Relaxed structures: Cmcm YGe(111) on Cmcm NbB(111)

2 cells of YGe(111) on 3 of NbB(111), with [1-10] along [11-2]; the film is strained by −1.8% and −2.3% in the plane and +0.7% along its normal. The learned potential PET-MAD placed the film on the substrate, for up to three pairs of terminations. DFT then relaxed up to 6 Å on each side of the interface, with the rest of the substrate held and the rest of the film rigid, and the same atoms of each slab alone.

The interface (36 B, 20 Ge, 36 Nb and 20 Y atoms), relaxed in r2SCAN+rVV10:
112
Lattice="3.3795 4.5091 0 -10.3194 4.5091 0 0 0 40.32" pbc="T T F"
B -7.914 3.875 7.288
B -3.348 3.875 7.288
B 1.218 3.875 7.288
Nb -10.192 4.511 7.385
Nb -5.626 4.511 7.385
Nb -1.06 4.511 7.385
Nb -2.155 1.817 7.891
B -4.451 2.564 7.91
B 0.116 2.564 7.91
Nb -7.908 6.326 7.891
Nb -3.341 6.326 7.891
B -5.637 7.074 7.91
B -5.556 3.246 9.38
B -0.99 3.246 9.38
B -6.743 7.755 9.38
Nb -7.841 3.988 9.599
Nb -3.275 3.988 9.599
Nb 1.291 3.988 9.599
Nb 0.193 1.231 10.01
Nb -5.561 5.74 10.01
Nb -0.994 5.74 10.01
B -2.093 1.971 10.223
B -7.847 6.48 10.223
B -3.28 6.48 10.223
B -3.197 2.653 11.594
B 1.37 2.653 11.594
B -4.383 7.162 11.594
Nb -5.476 3.396 11.786
Nb -0.91 3.396 11.786
Nb -6.663 7.905 11.786
Nb -7.76 5.158 12.242
Nb -3.193 5.158 12.242
Nb 1.373 5.158 12.242
B 0.277 1.379 12.433
B -5.476 5.889 12.433
B -0.91 5.889 12.433
B -0.82 2.083 13.796
B -6.573 6.592 13.796
B -2.007 6.592 13.796
Nb -3.103 2.814 13.987
Nb 1.464 2.814 13.987
Nb -4.29 7.323 13.987
Nb -9.946 4.575 14.449
Nb -5.381 4.585 14.445
Nb -0.822 4.575 14.429
B -7.667 5.319 14.641
B -3.1 5.323 14.63
B 1.465 5.311 14.623
B -3.01 1.49 15.972
B -8.769 5.997 16.021
B -4.2 6.024 16.02
Nb -0.729 2.209 16.198
Nb -6.485 6.735 16.231
Nb -1.916 6.754 16.204
Nb -3.01 4.015 16.633
Nb 1.569 3.984 16.647
Nb -7.568 3.998 16.66
B -0.727 4.742 16.796
B -5.283 4.754 16.834
B -9.855 4.701 16.865
B -0.658 0.876 18.321
Nb -2.938 1.649 18.312
B -6.408 5.46 18.339
B -1.801 5.451 18.267
Nb -8.746 6.167 18.392
Nb -4.116 6.167 18.409
Nb -0.708 3.392 18.706
Nb -5.162 3.454 18.803
B -7.453 4.131 18.94
Nb -6.352 7.937 18.948
B 1.627 4.124 18.955
B -2.895 4.212 18.98
Ge -2.798 2.896 20.649
Ge 0.91 3.202 20.768
Ge -3.386 7.456 20.827
Y -1.302 5.39 20.973
Y -7.501 5.662 21.092
Y -0.754 0.91 21.189
Y -4.465 4.912 21.74
Ge -5.698 7.752 21.803
Y 0.381 3.226 23.743
Ge -1.926 5.014 23.731
Ge -8.728 5.095 23.678
Y -6.594 3.104 23.829
Y -3.054 2.309 24.336
Ge -0.834 0.47 24.447
Y -6.511 6.79 24.458
Ge -4.382 4.834 24.619
Ge -0.611 2.271 26.469
Ge -4.08 6.78 26.469
Y -8.754 4.872 26.623
Y -1.905 4.872 26.623
Y -5.236 3.97 27.256
Y 1.613 3.97 27.256
Ge -3.055 2.062 27.408
Ge -6.525 6.571 27.408
Ge -2.788 3.895 29.287
Ge -6.258 8.404 29.287
Y -0.605 1.989 29.438
Y -4.075 6.498 29.438
Y -7.415 5.602 30.06
Y -0.565 5.602 30.06
Ge -5.225 3.702 30.196
Ge 1.624 3.702 30.196
Ge -1.526 0.985 32.215
Y -2.725 3.635 32.223
Ge -4.996 5.494 32.215
Y -6.195 8.144 32.223
Y -6.115 2.814 32.828
Y 0.734 2.814 32.828
Ge -7.407 5.487 33.069
Ge -0.557 5.487 33.069

The strained slab of Cmcm YGe(111) alone (20 Ge and 20 Y atoms), relaxed in r2SCAN+rVV10:
40
Lattice="3.3795 4.5091 0 -10.3194 4.5091 0 0 0 25.6" pbc="T T F"
Ge -6.593 3.239 6.639
Ge 0.257 3.239 6.639
Y -7.852 5.908 6.911
Y -1.002 5.908 6.911
Y -0.925 0.58 7.527
Ge -2.133 3.239 7.48
Y -4.395 5.089 7.527
Ge -5.603 7.748 7.479
Ge -8.731 5.048 9.55
Ge -1.881 5.048 9.55
Y -6.555 3.134 9.649
Y 0.294 3.134 9.649
Y -3.034 2.245 10.284
Y -6.504 6.754 10.284
Ge -4.339 4.832 10.444
Ge 2.51 4.832 10.444
Ge -0.597 2.172 12.33
Ge -4.066 6.681 12.33
Y -8.74 4.773 12.484
Y -1.891 4.773 12.484
Y -5.222 3.87 13.117
Y 1.628 3.87 13.117
Ge -3.041 1.962 13.27
Ge -6.511 6.471 13.27
Ge -2.774 3.796 15.149
Ge -6.244 8.305 15.149
Y -0.591 1.889 15.3
Y -4.061 6.399 15.3
Y -7.401 5.503 15.921
Y -0.551 5.503 15.921
Ge -5.211 3.602 16.057
Ge 1.638 3.602 16.057
Ge -1.512 0.885 18.076
Y -2.711 3.536 18.084
Ge -4.982 5.394 18.076
Y -6.181 8.045 18.084
Y -6.102 2.714 18.69
Y 0.748 2.714 18.69
Ge -7.393 5.387 18.931
Ge -0.543 5.387 18.931
